Relaxed point defects in Hf3GaC (Cmcm)

Each is one defect in a periodic cell, named by the atoms that it adds and removes. Nearby atoms may have rearranged, and its site needn't be the most stable one. Unless it was free, the lattice is the bulk crystal's, which may come from another functional.

Cu in place of one Hf atom (C12CuGa12Hf35), relaxed in r2SCAN:
60
Lattice="-10.0974 0 0 5.0487 5.6712 8.88 0 22.685 17.7599" pbc="T T T"
Ga -5.045 2.828 2.232
Hf -6.747 4.187 4.016
Hf -3.342 4.187 4.017
Hf 0.004 4.209 4.119
C -5.045 5.648 4.43
C -8.407 5.669 4.462
C -1.682 5.669 4.462
Hf -5.045 5.144 6.66
Hf -1.693 5.145 6.682
Hf 1.702 5.145 6.682
Hf -6.707 7.159 8.467
Hf -3.382 7.159 8.467
Hf 0.004 7.159 8.466
C -5.045 5.696 8.896
C -1.684 5.701 8.898
C 1.692 5.701 8.898
C 0.004 11.327 8.876
Cu -5.045 9.98 9.215
Hf -1.675 9.859 9.286
Hf 1.683 9.859 9.286
Ga -3.497 8.561 11.06
Ga 3.505 8.562 11.06
Hf -6.707 11.813 11.087
Hf -3.382 11.813 11.087
Hf 0.004 11.864 11.096
Ga -8.388 14.117 11.092
Ga -5.045 14.116 11.091
Ga -1.701 14.117 11.092
Hf -6.725 15.553 12.908
Hf -3.364 15.553 12.908
Hf 0.004 15.569 12.874
C -8.412 17.012 13.323
C -5.044 17.007 13.341
C -1.677 17.012 13.323
Hf -5.045 12.806 13.74
Hf -1.681 12.788 13.706
Hf 1.69 12.788 13.706
Ga -3.317 14.197 15.535
Ga 0.004 14.179 15.479
Ga 3.325 14.198 15.535
Hf -5.045 16.436 15.54
Hf -1.653 16.449 15.55
Hf 1.661 16.449 15.55
Hf -6.718 18.472 17.344
Hf -3.37 18.472 17.344
Hf 0.004 18.413 17.364
C -1.687 17.023 17.747
C 1.695 17.022 17.747
Hf -1.682 21.244 18.179
Hf 1.69 21.244 18.179
Hf -5.044 21.254 18.207
Hf 0.004 23.193 20.006
Hf -6.784 23.307 19.989
Hf -3.305 23.308 19.989
Hf -1.674 24.143 22.641
Hf 1.683 24.143 22.641
Hf -5.045 24.154 22.623
Ga -3.372 25.557 24.436
Ga 3.38 25.557 24.436
Ga 0.005 25.574 24.452

Cu in place of one Ga atom (C12CuGa11Hf36), relaxed in r2SCAN:
60
Lattice="-10.0974 0 0 5.0487 5.6712 8.88 0 22.685 17.7599" pbc="T T T"
Ga -8.405 2.808 2.22
Ga -5.049 2.805 2.22
Ga -1.692 2.808 2.22
Hf -6.737 4.214 4.025
Hf -3.36 4.214 4.025
Hf 0 4.212 4.023
Hf -5.049 5.139 6.659
Hf -1.687 5.12 6.661
Hf 1.687 5.12 6.661
Hf -6.736 7.13 8.468
Hf -3.361 7.13 8.468
Hf 0 7.125 8.471
C -5.049 5.679 8.877
C 0 11.346 8.884
Hf -5.049 9.883 9.297
Hf -1.688 9.885 9.295
Hf 1.688 9.885 9.295
Hf -6.685 11.931 11.1
Hf -3.413 11.931 11.1
Hf 0 11.89 11.1
Ga -8.415 14.153 11.1
Cu -5.049 14.178 11.1
Ga -1.682 14.153 11.1
Hf -6.701 15.537 12.876
Hf -3.397 15.537 12.876
Hf 0 15.543 12.916
C -3.366 11.348 13.318
C 0 11.346 13.315
C 3.366 11.348 13.318
C -8.41 17.001 13.319
C -1.688 17.001 13.319
Hf -5.049 12.803 13.746
Hf -1.69 12.805 13.735
Hf 1.69 12.805 13.735
Ga -3.374 14.21 15.547
Ga 0 14.2 15.541
Ga 3.374 14.21 15.547
Hf -5.049 16.481 15.541
Hf -1.687 16.462 15.539
Hf 1.687 16.462 15.539
Hf -6.738 18.476 17.345
Hf -3.359 18.476 17.345
Hf 0 18.474 17.334
C -1.682 17.019 17.762
C 1.682 17.019 17.762
C -6.737 22.672 17.761
C -3.361 22.672 17.761
Hf -5.049 21.214 18.164
Hf -1.652 21.208 18.204
Hf 1.652 21.208 18.204
Hf -6.737 23.212 19.98
Hf -3.361 23.212 19.98
Hf 0 23.237 19.98
C 0 22.692 22.202
Hf -5.049 24.139 22.609
Hf -1.688 24.144 22.612
Hf 1.688 24.144 22.612
Ga 0 25.542 24.418
Ga -3.374 25.553 24.412
Ga 3.374 25.553 24.412

Cu in place of one C atom (C11CuGa12Hf36), relaxed in r2SCAN:
60
Lattice="-10.0974 0 0 5.0487 5.6712 8.88 0 22.685 17.7599" pbc="T T T"
C -6.686 0 0
C -3.411 0 0
Cu 0 0 0
Ga -8.403 2.831 2.225
Ga -5.049 2.815 2.227
Ga -1.694 2.831 2.225
Hf -6.746 4.209 4.029
Hf -3.352 4.209 4.029
Hf 0 4.198 4.026
Hf -5.049 5.074 6.523
Hf -1.678 5.114 6.651
Hf 1.678 5.114 6.651
Ga -5.049 8.488 6.682
Hf 0 7.138 8.455
Hf -6.926 7.236 8.451
Hf -3.171 7.236 8.451
C -6.727 11.342 8.88
C -3.37 11.342 8.88
C 0 11.342 8.88
Hf -5.049 9.869 9.287
Hf -1.69 9.883 9.289
Hf 1.69 9.883 9.289
Hf 0 11.847 11.095
Hf -6.718 11.903 11.095
Hf -3.38 11.903 11.095
Ga -8.466 14.116 11.143
Ga -1.631 14.116 11.143
Hf -6.745 15.547 12.914
Hf -3.352 15.547 12.914
Hf 0 15.564 12.919
C -3.373 11.348 13.313
C 3.373 11.348 13.313
C 0 11.354 13.285
C -8.422 17.009 13.327
C -1.676 17.009 13.327
C -5.049 17.003 13.355
Hf -5.049 12.792 13.721
Hf -1.697 12.81 13.726
Hf 1.697 12.81 13.726
Ga -3.418 14.24 15.496
Ga 3.418 14.24 15.496
Hf -5.049 16.509 15.545
Hf -1.669 16.453 15.545
Hf 1.669 16.453 15.545
Hf -6.739 18.474 17.351
Hf -3.358 18.474 17.351
Hf 0 18.487 17.353
Hf -1.877 21.12 18.189
Hf 1.877 21.12 18.189
Hf -5.049 21.218 18.185
Ga 0 19.868 19.958
Hf -6.727 23.242 19.989
Hf -3.371 23.242 19.989
Hf 0 23.282 20.117
Hf -1.697 24.148 22.61
Hf 1.697 24.148 22.61
Hf -5.049 24.159 22.613
Ga -3.355 25.525 24.415
Ga 0 25.541 24.413
Ga 3.355 25.525 24.415

One interstitial He atom (C10Ga10HeHf30), relaxed in r2SCAN with the lattice free:
51
Lattice="0.0001 -0.0045 8.8894 8.4152 -5.695 0.0029 16.8306 0 0.0001" pbc="T T T"
C 18.526 -5.69 0.006
C 21.867 -5.69 0.006
C 6.742 -0.016 0.004
C 16.821 -0.016 0.004
Hf 5.057 -1.488 0.404
Hf 8.434 -1.472 0.419
Hf 15.128 -1.472 0.418
Hf 18.505 -1.488 0.404
Hf 11.781 -1.455 0.469
Hf 8.409 -5.174 2.226
Hf 11.781 -5.234 2.183
Hf 15.153 -5.174 2.226
Hf 18.502 -5.106 2.222
Hf 21.891 -5.107 2.222
Ga 6.755 -2.863 2.228
Ga 10.09 -2.908 2.204
Ga 13.471 -2.908 2.205
Ga 16.807 -2.863 2.228
Ga 20.197 -2.849 2.225
Hf 5.054 -1.483 4.045
Hf 8.453 -1.478 4.037
Hf 15.11 -1.478 4.038
Hf 18.509 -1.483 4.045
Hf 11.781 -1.364 3.987
He 11.779 -3.302 4.296
C 11.781 -5.689 4.439
C 18.521 -5.661 4.44
C 21.872 -5.662 4.44
C 6.751 -0.025 4.453
C 16.811 -0.025 4.454
Hf 10.019 -4.271 4.899
Hf 13.543 -4.271 4.898
Hf 6.736 -4.229 4.865
Hf 16.826 -4.229 4.865
Hf 20.197 -4.18 4.869
Ga 5.067 -2.825 6.673
Ga 8.412 -2.823 6.689
Ga 15.151 -2.823 6.689
Ga 18.495 -2.825 6.673
Hf 3.366 -0.552 6.66
Hf 6.753 -0.563 6.678
Hf 16.809 -0.564 6.678
Hf 10.112 -0.549 6.661
Hf 13.451 -0.548 6.661
Ga 11.781 -2.802 6.8
Hf 10.086 -4.255 8.478
Hf 13.476 -4.255 8.477
Hf 6.731 -4.236 8.488
Hf 16.832 -4.235 8.488
Hf 20.196 -4.225 8.466
C 3.366 -0.022 8.869

One interstitial H atom (C14Ga14HHf42), relaxed in r2SCAN with the lattice free:
71
Lattice="0 0 8.867 11.8015 5.6717 0 23.6029 22.6867 0" pbc="T T T"
Hf 6.73 4.192 0.384
Hf 11.792 9.863 0.384
Hf 15.162 9.857 0.402
Hf 16.848 15.538 0.384
Hf 20.222 15.535 0.385
Hf 25.277 21.21 0.384
Hf 33.705 26.879 0.385
Ga 5.055 2.791 2.191
Hf 8.408 6.2 2.191
Hf 11.788 6.198 2.191
Ga 10.104 8.468 2.191
Ga 13.467 8.462 2.191
Hf 13.48 11.88 2.191
Hf 16.844 11.88 2.191
Ga 15.162 14.146 2.191
Ga 18.533 14.144 2.191
Hf 18.535 17.541 2.191
Hf 21.916 17.543 2.191
Ga 23.592 19.816 2.191
Hf 26.963 23.218 2.191
Ga 32.021 25.483 2.191
Hf 6.73 4.192 3.997
Hf 11.792 9.863 3.997
Hf 15.162 9.857 3.979
Hf 16.848 15.538 3.998
Hf 20.222 15.535 3.997
Hf 25.277 21.21 3.998
Hf 33.705 26.879 3.997
C 8.415 5.654 4.407
C 13.487 11.326 4.413
C 16.836 11.326 4.413
C 18.536 17.001 4.406
C 21.908 16.997 4.407
C 23.589 22.672 4.406
C 26.963 22.673 4.408
Hf 1.673 1.45 4.818
Hf 10.094 7.118 4.813
Hf 15.162 12.805 4.813
Hf 18.529 12.786 4.822
Hf 20.23 18.461 4.813
Hf 23.597 18.458 4.822
Hf 28.65 24.136 4.818
Ga 3.36 2.846 6.624
Hf 8.415 5.101 6.624
Ga 11.769 8.495 6.624
Hf 13.441 10.743 6.624
Hf 16.882 10.743 6.624
H 15.162 11.86 6.624
Ga 16.88 14.226 6.624
Ga 20.216 14.186 6.624
Hf 21.908 16.444 6.624
Hf 18.542 16.47 6.624
Ga 21.909 19.858 6.624
Ga 25.245 19.897 6.624
Hf 23.583 22.142 6.624
Hf 26.963 22.124 6.624
Ga 30.356 25.51 6.624
Hf 1.673 1.45 8.43
Hf 10.094 7.118 8.435
Hf 15.162 12.805 8.435
Hf 18.529 12.786 8.427
Hf 20.23 18.461 8.435
Hf 23.597 18.458 8.427
Hf 28.65 24.136 8.43
C 8.415 5.654 8.841
C 13.487 11.326 8.835
C 16.836 11.326 8.835
C 18.536 17.001 8.842
C 21.908 16.997 8.841
C 23.589 22.672 8.842
C 26.963 22.673 8.84

One interstitial B atom (BC14Ga14Hf42), relaxed in r2SCAN with the lattice free:
71
Lattice="0 0.0001 8.8608 11.7635 5.7325 0 23.527 22.93 -0.0001" pbc="T T T"
C 8.403 5.698 0.02
C 11.778 5.751 0.03
C 13.461 11.344 0.05
C 16.817 11.426 0.01
C 18.519 17.163 0.02
C 21.869 17.158 0.01
C 26.908 22.948 0.03
Hf 6.742 4.229 0.432
Hf 11.773 9.946 0.44
Hf 15.15 9.946 0.44
Hf 16.803 15.711 0.429
Hf 20.181 15.694 0.432
Hf 33.647 27.176 0.429
Hf 25.225 21.499 0.456
Ga 5.092 2.806 2.231
Hf 8.405 6.246 2.231
Hf 11.762 6.294 2.231
Ga 10.067 8.539 2.231
Ga 13.461 8.538 2.231
Hf 13.461 11.963 2.231
Hf 16.795 11.991 2.231
Ga 15.117 14.264 2.231
Ga 18.474 14.268 2.231
Hf 18.517 17.711 2.231
Hf 21.891 17.724 2.231
Ga 23.57 19.997 2.23
Hf 26.924 23.491 2.23
Ga 31.975 25.733 2.23
Hf 6.742 4.229 4.029
Hf 11.773 9.946 4.021
Hf 15.15 9.946 4.021
Hf 16.803 15.711 4.032
Hf 20.181 15.694 4.029
Hf 25.225 21.499 4.005
Hf 33.647 27.176 4.032
C 8.403 5.698 4.441
C 11.778 5.751 4.431
C 13.461 11.344 4.411
C 18.519 17.163 4.441
C 26.908 22.948 4.431
C 16.817 11.426 4.451
C 21.869 17.158 4.451
Hf 10.052 7.188 4.823
Hf 28.634 24.386 4.823
Hf 1.698 1.497 4.85
Hf 15.088 12.881 4.931
Hf 18.482 12.9 4.864
Hf 20.204 18.633 4.864
Hf 23.598 18.613 4.931
Ga 3.488 2.783 6.661
Hf 8.412 5.157 6.661
Ga 11.671 8.516 6.661
Hf 13.461 10.602 6.661
Hf 16.852 10.844 6.661
B 13.461 12.803 6.661
Ga 20.161 14.322 6.661
Ga 16.812 14.386 6.661
Hf 18.511 16.622 6.661
Hf 21.834 16.576 6.661
Ga 21.874 20.118 6.661
Ga 25.225 20.468 6.661
Hf 23.489 22.501 6.661
Hf 26.961 22.501 6.661
Ga 30.288 25.787 6.661
Hf 15.088 12.881 8.391
Hf 23.598 18.613 8.391
Hf 1.698 1.497 8.472
Hf 10.052 7.188 8.499
Hf 18.482 12.9 8.458
Hf 20.204 18.633 8.458
Hf 28.634 24.386 8.499

One interstitial F atom (C14FGa14Hf42), relaxed in r2SCAN with the lattice free:
71
Lattice="0 0 8.8962 11.7986 5.6836 0 23.5972 22.7342 0" pbc="T T T"
C 8.432 5.663 0.007
C 11.794 5.681 0.011
C 13.517 11.333 0.005
C 16.825 11.333 0.005
C 18.548 17.048 0.011
C 21.911 17.03 0.007
C 26.97 22.729 0.005
Hf 6.752 4.198 0.424
Hf 11.791 9.882 0.424
Hf 16.853 15.576 0.409
Hf 20.231 15.573 0.415
Hf 25.288 21.26 0.409
Hf 33.709 26.941 0.415
Hf 15.171 9.857 0.47
Ga 5.082 2.787 2.231
Hf 8.405 6.209 2.231
Hf 11.797 6.205 2.231
Ga 10.104 8.483 2.231
Ga 13.461 8.47 2.231
Hf 13.443 11.897 2.231
Hf 16.899 11.897 2.231
Ga 15.171 14.207 2.231
Ga 18.552 14.184 2.231
Hf 18.545 17.572 2.231
Hf 21.937 17.577 2.231
Ga 23.589 19.867 2.231
Hf 26.97 23.273 2.231
Ga 32.037 25.534 2.231
Hf 6.752 4.198 4.039
Hf 11.791 9.882 4.039
Hf 15.171 9.857 3.992
Hf 20.231 15.573 4.048
Hf 33.709 26.941 4.048
Hf 16.853 15.576 4.054
Hf 25.288 21.26 4.054
C 8.432 5.663 4.456
C 11.794 5.681 4.451
C 13.517 11.333 4.458
C 16.825 11.333 4.458
C 18.548 17.048 4.451
C 21.911 17.03 4.456
C 26.97 22.729 4.457
Hf 15.171 12.856 4.72
Hf 1.691 1.455 4.867
Hf 10.089 7.139 4.856
Hf 18.537 12.806 4.87
Hf 20.254 18.506 4.856
Hf 23.604 18.49 4.87
Hf 28.651 24.19 4.867
Ga 3.373 2.878 6.679
Hf 8.419 5.103 6.679
Ga 11.765 8.489 6.679
Hf 13.396 10.738 6.679
Hf 16.947 10.738 6.679
F 15.171 12.018 6.679
Ga 20.206 14.228 6.679
Ga 16.958 14.296 6.679
Hf 21.924 16.47 6.679
Hf 18.558 16.554 6.679
Ga 21.935 19.911 6.679
Ga 25.183 19.98 6.679
Hf 23.583 22.238 6.679
Hf 26.97 22.176 6.679
Ga 30.376 25.539 6.679
Hf 1.691 1.455 8.491
Hf 10.089 7.139 8.503
Hf 18.537 12.806 8.489
Hf 20.254 18.506 8.503
Hf 23.604 18.49 8.489
Hf 28.651 24.19 8.491
Hf 15.171 12.856 8.638

One interstitial N atom (C14Ga14Hf42N), relaxed in r2SCAN with the lattice free:
71
Lattice="0 0 8.9232 11.797 5.6696 0 23.5941 22.6784 0" pbc="T T T"
C 8.433 5.64 0.004
C 13.486 11.3 0.037
C 16.853 11.3 0.037
C 18.537 17 0.009
C 21.906 16.979 0.004
C 23.598 22.67 0.009
Hf 6.751 4.183 0.413
Hf 11.791 9.852 0.413
Hf 16.855 15.52 0.398
Hf 20.218 15.523 0.415
Hf 25.28 21.19 0.398
Hf 33.714 26.862 0.415
Hf 15.169 9.819 0.484
Ga 5.092 2.769 2.238
Hf 8.441 6.184 2.238
Hf 11.794 6.172 2.238
Ga 13.449 8.439 2.238
Ga 10.121 8.465 2.238
Hf 13.446 11.854 2.238
Hf 16.892 11.854 2.238
Ga 18.542 14.141 2.238
Ga 15.169 14.197 2.238
Hf 18.544 17.511 2.238
Hf 21.898 17.523 2.238
Ga 23.593 19.81 2.238
Hf 26.966 23.191 2.238
Ga 32.015 25.474 2.238
Hf 15.169 9.819 3.992
Hf 6.751 4.183 4.063
Hf 11.791 9.852 4.063
Hf 16.855 15.52 4.078
Hf 20.218 15.523 4.061
Hf 25.28 21.19 4.078
Hf 33.714 26.862 4.061
C 13.486 11.3 4.439
C 16.853 11.3 4.439
C 8.433 5.64 4.472
C 18.537 17 4.467
C 21.906 16.979 4.472
C 23.598 22.67 4.467
C 26.966 22.657 4.477
Hf 15.169 12.779 4.77
Hf 1.693 1.442 4.879
Hf 10.111 7.12 4.88
Hf 18.569 12.783 4.851
Hf 20.228 18.459 4.88
Hf 23.567 18.453 4.851
Hf 28.645 24.12 4.879
Ga 3.372 2.884 6.7
Hf 8.467 5.096 6.7
Ga 11.826 8.518 6.7
Hf 13.54 10.877 6.7
Hf 16.798 10.877 6.7
N 15.169 12.236 6.7
Ga 16.972 14.192 6.7
Ga 20.192 14.181 6.7
Hf 21.871 16.435 6.7
Hf 18.574 16.502 6.7
Ga 21.943 19.85 6.7
Ga 25.164 19.861 6.7
Hf 26.966 22.103 6.7
Hf 23.562 22.172 6.7
Ga 30.31 25.526 6.7
Hf 1.693 1.442 8.52
Hf 10.111 7.12 8.52
Hf 18.569 12.783 8.548
Hf 20.228 18.459 8.52
Hf 23.567 18.453 8.548
Hf 28.645 24.12 8.52
Hf 15.169 12.779 8.629
C 26.966 22.657 8.922

One interstitial S atom (C14Ga14Hf42S), relaxed in r2SCAN with the lattice free:
71
Lattice="0 -0.0065 8.8811 11.8052 5.7316 -0.0042 23.6105 22.9265 -0.0167" pbc="T T T"
C 8.422 5.707 0.029
C 11.799 5.74 0.037
C 16.867 11.436 0.011
C 18.562 17.17 0.021
C 21.922 17.167 0.007
C 26.99 22.935 0.024
S 13.492 11.315 0.112
Hf 6.758 4.235 0.444
Hf 16.85 15.709 0.418
Hf 20.226 15.698 0.435
Hf 33.744 27.172 0.409
Hf 11.634 9.854 0.479
Hf 15.35 9.854 0.479
Hf 25.297 21.492 0.469
Hf 8.39 6.231 2.245
Hf 11.804 6.301 2.239
Ga 13.492 8.528 2.243
Hf 16.857 12.005 2.25
Ga 15.19 14.266 2.227
Ga 18.531 14.279 2.24
Hf 18.594 17.694 2.236
Hf 21.932 17.737 2.245
Ga 23.6 19.998 2.223
Hf 26.985 23.496 2.227
Ga 32.064 25.743 2.232
Ga 5.152 2.768 2.274
Ga 10.026 8.5 2.27
Hf 13.492 12.068 2.408
Hf 11.78 9.95 4.014
Hf 15.204 9.95 4.014
Hf 16.852 15.711 4.042
Hf 20.232 15.695 4.048
Hf 25.297 21.482 3.985
Hf 33.743 27.175 4.033
Hf 6.752 4.232 4.057
C 11.798 5.74 4.447
C 13.492 11.312 4.428
C 26.991 22.934 4.434
C 8.425 5.702 4.458
C 16.861 11.432 4.468
C 18.559 17.165 4.45
C 21.928 17.163 4.464
Hf 10.079 7.18 4.849
Hf 28.71 24.375 4.836
Hf 1.687 1.484 4.879
Hf 18.528 12.899 4.867
Hf 20.261 18.63 4.863
Hf 15.114 12.879 5.018
Hf 23.676 18.611 5.014
Hf 13.492 10.638 6.586
Ga 3.467 2.783 6.693
Hf 8.408 5.178 6.684
Ga 11.712 8.515 6.689
Hf 16.923 10.822 6.669
C 13.492 12.81 6.695
Ga 20.203 14.305 6.676
Ga 16.898 14.409 6.659
Hf 18.576 16.641 6.676
Hf 21.866 16.553 6.665
Ga 21.892 20.141 6.655
Ga 25.297 20.45 6.655
Hf 23.57 22.475 6.671
Hf 27.024 22.475 6.671
Ga 30.392 25.769 6.668
Hf 15.2 12.953 8.318
Hf 23.589 18.684 8.314
Hf 1.687 1.486 8.503
Hf 10.075 7.181 8.528
Hf 18.529 12.897 8.485
Hf 20.26 18.628 8.481
Hf 28.715 24.376 8.516

One interstitial O atom (C14Ga14Hf42O), relaxed in r2SCAN with the lattice free:
71
Lattice="0 0 8.9105 11.7926 5.6763 0 23.5852 22.7054 0" pbc="T T T"
C 8.419 5.651 0.013
C 11.785 5.672 0.02
C 13.487 11.314 0.033
C 16.824 11.314 0.033
C 18.526 17.024 0.02
C 21.892 17.004 0.013
C 26.948 22.688 0.01
Hf 6.741 4.189 0.423
Hf 11.778 9.865 0.423
Hf 16.838 15.545 0.41
Hf 20.208 15.548 0.424
Hf 25.266 21.221 0.41
Hf 33.688 26.901 0.424
Hf 15.156 9.829 0.497
Ga 5.082 2.774 2.243
Hf 8.414 6.196 2.243
Hf 11.782 6.185 2.243
Ga 10.103 8.476 2.243
Ga 13.436 8.45 2.243
Hf 13.432 11.874 2.243
Hf 16.879 11.874 2.243
Ga 15.156 14.19 2.243
Ga 18.528 14.162 2.243
Hf 18.53 17.538 2.243
Hf 21.898 17.548 2.243
Ga 23.576 19.838 2.243
Hf 26.948 23.23 2.243
Ga 32.001 25.505 2.243
Hf 15.156 9.829 3.989
Hf 6.741 4.189 4.063
Hf 11.778 9.865 4.063
Hf 16.838 15.545 4.076
Hf 20.208 15.548 4.063
Hf 25.266 21.221 4.076
Hf 33.688 26.901 4.063
C 8.419 5.651 4.474
C 11.785 5.672 4.466
C 13.487 11.314 4.453
C 16.824 11.314 4.453
C 18.526 17.024 4.466
C 21.892 17.004 4.474
C 26.948 22.688 4.477
Hf 15.156 12.798 4.785
Hf 1.685 1.448 4.88
Hf 10.087 7.133 4.876
Hf 18.539 12.793 4.862
Hf 20.224 18.486 4.876
Hf 23.565 18.469 4.862
Hf 28.626 24.153 4.88
Ga 3.363 2.873 6.698
Hf 8.44 5.097 6.698
Ga 11.795 8.508 6.698
Hf 13.495 10.823 6.698
Hf 16.816 10.823 6.698
O 15.156 12.133 6.698
Ga 20.167 14.202 6.698
Ga 16.998 14.261 6.698
Hf 21.871 16.449 6.698
Hf 18.561 16.547 6.698
Ga 21.937 19.878 6.698
Ga 25.106 19.937 6.698
Hf 26.948 22.131 6.698
Hf 23.543 22.223 6.698
Ga 30.309 25.537 6.698
Hf 1.685 1.448 8.517
Hf 10.087 7.133 8.521
Hf 18.539 12.793 8.535
Hf 20.224 18.486 8.521
Hf 23.565 18.469 8.535
Hf 28.626 24.153 8.517
Hf 15.156 12.798 8.612

One interstitial Be atom (BeC14Ga14Hf42), relaxed in r2SCAN with the lattice free:
71
Lattice="0 -0.0212 8.8513 11.8071 5.7173 -0.0135 23.6142 22.8694 -0.0542" pbc="T T T"
C 8.417 5.73 -0.002
C 16.852 11.445 -0.001
C 18.574 17.165 -0.029
C 21.947 17.162 -0.015
C 23.609 22.837 -0.043
C 26.997 22.837 -0.043
Hf 16.922 15.687 0.349
Hf 33.684 27.122 0.322
Hf 6.724 4.252 0.42
Hf 20.268 15.687 0.393
Hf 25.303 21.348 0.386
Hf 11.856 10.008 0.469
Hf 15.135 10.008 0.469
Hf 13.496 12.479 2.104
Ga 5.064 2.776 2.22
Hf 11.777 6.153 2.225
Hf 8.408 6.261 2.216
Ga 13.496 8.25 2.203
Ga 10.12 8.493 2.206
Hf 16.898 12.015 2.201
Ga 18.567 14.276 2.19
Ga 15.346 14.388 2.188
Hf 18.584 17.696 2.189
Hf 21.901 17.733 2.187
Ga 23.453 20.105 2.174
Hf 27.021 23.305 2.185
Ga 32.039 25.711 2.163
Be 13.496 10.287 2.537
Hf 6.742 4.242 4.015
Hf 16.918 15.67 4.037
Hf 20.25 15.676 3.988
Hf 25.303 21.341 3.964
Hf 33.688 27.105 4.009
Hf 11.72 9.903 4.065
Hf 15.271 9.903 4.065
C 13.496 11.352 4.229
C 8.422 5.719 4.432
C 16.875 11.436 4.41
C 18.57 17.154 4.405
C 21.923 17.154 4.396
C 23.611 22.819 4.408
C 26.995 22.819 4.408
Hf 15.179 12.877 4.798
Hf 18.556 12.9 4.825
Hf 20.243 18.617 4.812
Hf 23.62 18.594 4.785
Hf 28.668 24.318 4.81
Hf 1.689 1.401 4.873
Hf 10.131 7.165 4.851
Hf 8.412 5.164 6.642
Hf 13.496 10.886 6.603
Hf 16.856 10.864 6.636
Ga 16.891 14.305 6.607
Ga 20.251 14.308 6.632
Hf 18.58 16.599 6.614
Hf 21.942 16.582 6.623
Ga 21.908 20.022 6.593
Ga 25.303 20.006 6.569
Hf 23.614 22.267 6.606
Hf 26.992 22.267 6.606
Ga 30.355 25.742 6.605
Ga 3.349 2.869 6.675
Ga 11.836 8.586 6.662
Hf 10.134 7.161 8.445
Hf 15.196 12.909 8.38
Hf 18.551 12.888 8.427
Hf 20.248 18.605 8.413
Hf 23.603 18.626 8.367
Hf 28.665 24.313 8.404
Hf 1.689 1.4 8.457
C 13.496 11.486 8.816

One interstitial Cl atom (C14ClGa14Hf42), relaxed in r2SCAN with the lattice free:
71
Lattice="0 -0.0089 8.8743 11.8028 5.7336 -0.0057 23.6056 22.9345 -0.0226" pbc="T T T"
C 8.419 5.71 0.026
C 11.797 5.741 0.034
C 16.854 11.439 0.01
C 18.56 17.178 0.015
C 21.927 17.173 0.005
C 26.984 22.942 0.017
Cl 13.489 11.307 0.139
Hf 6.755 4.237 0.443
Hf 16.847 15.714 0.41
Hf 20.223 15.704 0.431
Hf 33.737 27.182 0.399
Hf 11.612 9.832 0.478
Hf 15.367 9.832 0.478
Hf 25.292 21.501 0.458
Hf 8.388 6.234 2.24
Hf 11.799 6.31 2.232
Ga 13.489 8.533 2.233
Hf 16.85 12.011 2.246
Ga 15.181 14.263 2.213
Ga 18.529 14.284 2.234
Hf 18.59 17.701 2.229
Hf 21.931 17.744 2.241
Ga 23.6 19.997 2.208
Hf 26.982 23.511 2.215
Ga 32.055 25.751 2.223
Ga 5.16 2.765 2.274
Ga 10.015 8.498 2.268
Hf 13.489 12.07 2.431
Hf 11.777 9.952 4.001
Hf 15.201 9.952 4.001
Hf 16.848 15.716 4.03
Hf 20.227 15.7 4.042
Hf 25.292 21.487 3.969
Hf 33.736 27.183 4.019
Hf 6.751 4.233 4.053
C 11.797 5.741 4.438
C 13.489 11.317 4.434
C 18.555 17.171 4.441
C 26.984 22.942 4.421
C 8.424 5.704 4.453
C 16.855 11.435 4.464
C 21.926 17.168 4.459
Hf 10.078 7.181 4.848
Hf 28.703 24.382 4.831
Hf 1.686 1.482 4.873
Hf 18.521 12.902 4.859
Hf 20.26 18.635 4.854
Hf 15.112 12.885 5.02
Hf 23.669 18.618 5.015
Hf 13.489 10.645 6.569
Ga 16.898 14.418 6.65
Ga 21.883 20.152 6.644
Ga 25.292 20.454 6.63
Ga 3.456 2.782 6.689
Hf 8.405 5.18 6.677
Ga 11.719 8.516 6.683
Hf 16.913 10.812 6.663
C 13.489 12.809 6.728
Ga 20.192 14.309 6.667
Hf 21.868 16.546 6.658
Hf 18.573 16.648 6.666
Hf 23.564 22.475 6.658
Hf 27.019 22.475 6.658
Ga 30.392 25.776 6.656
Hf 15.214 12.972 8.306
Hf 23.567 18.706 8.3
Hf 1.686 1.486 8.499
Hf 10.071 7.185 8.517
Hf 18.518 12.897 8.475
Hf 20.263 18.631 8.47
Hf 28.71 24.386 8.5

One interstitial P atom (C14Ga14Hf42P), relaxed in r2SCAN with the lattice free:
71
Lattice="0 0.0301 8.8881 11.8056 5.7434 0.0192 23.6112 22.9736 0.0767" pbc="T T T"
C 16.871 11.516 0.049
C 13.489 11.543 0.093
C 21.913 17.26 0.069
Hf 6.719 4.27 0.415
Hf 16.871 15.74 0.446
Hf 11.802 10.074 0.479
Hf 15.177 10.074 0.479
Hf 20.26 15.757 0.453
Hf 25.295 21.495 0.468
Hf 33.719 27.226 0.484
Ga 5.024 2.832 2.244
Hf 11.803 6.244 2.203
Hf 8.434 6.273 2.228
Ga 13.489 8.539 2.186
Ga 15.21 14.357 2.246
Ga 10.149 8.575 2.263
Hf 13.489 12.124 2.264
Hf 16.878 12.067 2.26
Ga 18.592 14.334 2.255
Hf 18.545 17.76 2.266
Hf 21.906 17.811 2.279
Ga 23.574 20.101 2.265
Hf 26.981 23.475 2.261
Ga 31.998 25.821 2.293
Hf 6.721 4.288 4.043
Hf 25.295 21.423 4.044
Hf 11.821 10.079 4.069
Hf 15.157 10.079 4.069
Hf 16.902 15.723 4.07
Hf 20.257 15.775 4.081
Hf 33.688 27.21 4.108
C 8.425 5.736 4.449
C 13.489 11.654 4.442
C 16.865 11.527 4.472
C 18.554 17.223 4.488
C 21.92 17.27 4.491
C 23.553 22.894 4.486
C 27.036 22.894 4.486
Hf 1.684 1.228 4.745
Hf 10.101 7.176 4.839
Hf 15.215 13.036 4.874
Hf 18.584 12.984 4.873
Hf 20.2 18.727 4.893
Hf 23.569 18.779 4.893
Hf 28.684 24.406 4.897
P 13.489 9.057 5.829
Hf 8.394 5.206 6.679
Hf 16.919 11.076 6.709
Ga 16.927 14.394 6.704
Ga 20.242 14.409 6.705
Hf 18.584 16.692 6.717
Hf 21.865 16.82 6.729
Ga 21.858 20.137 6.723
Ga 25.295 20.107 6.728
Hf 23.599 22.359 6.715
Hf 26.991 22.359 6.715
Ga 30.348 25.896 6.743
Ga 3.737 2.967 6.773
Ga 11.436 8.71 6.792
Hf 13.489 11.276 6.757
Hf 1.684 1.504 8.291
Hf 10.103 7.206 8.535
Hf 18.577 12.999 8.532
Hf 15.216 13.05 8.547
Hf 20.207 18.742 8.551
Hf 23.568 18.793 8.566
Hf 28.681 24.436 8.593
C 8.423 5.75 8.899
C 18.556 17.237 8.937
C 23.623 22.996 8.919
C 26.967 22.996 8.919
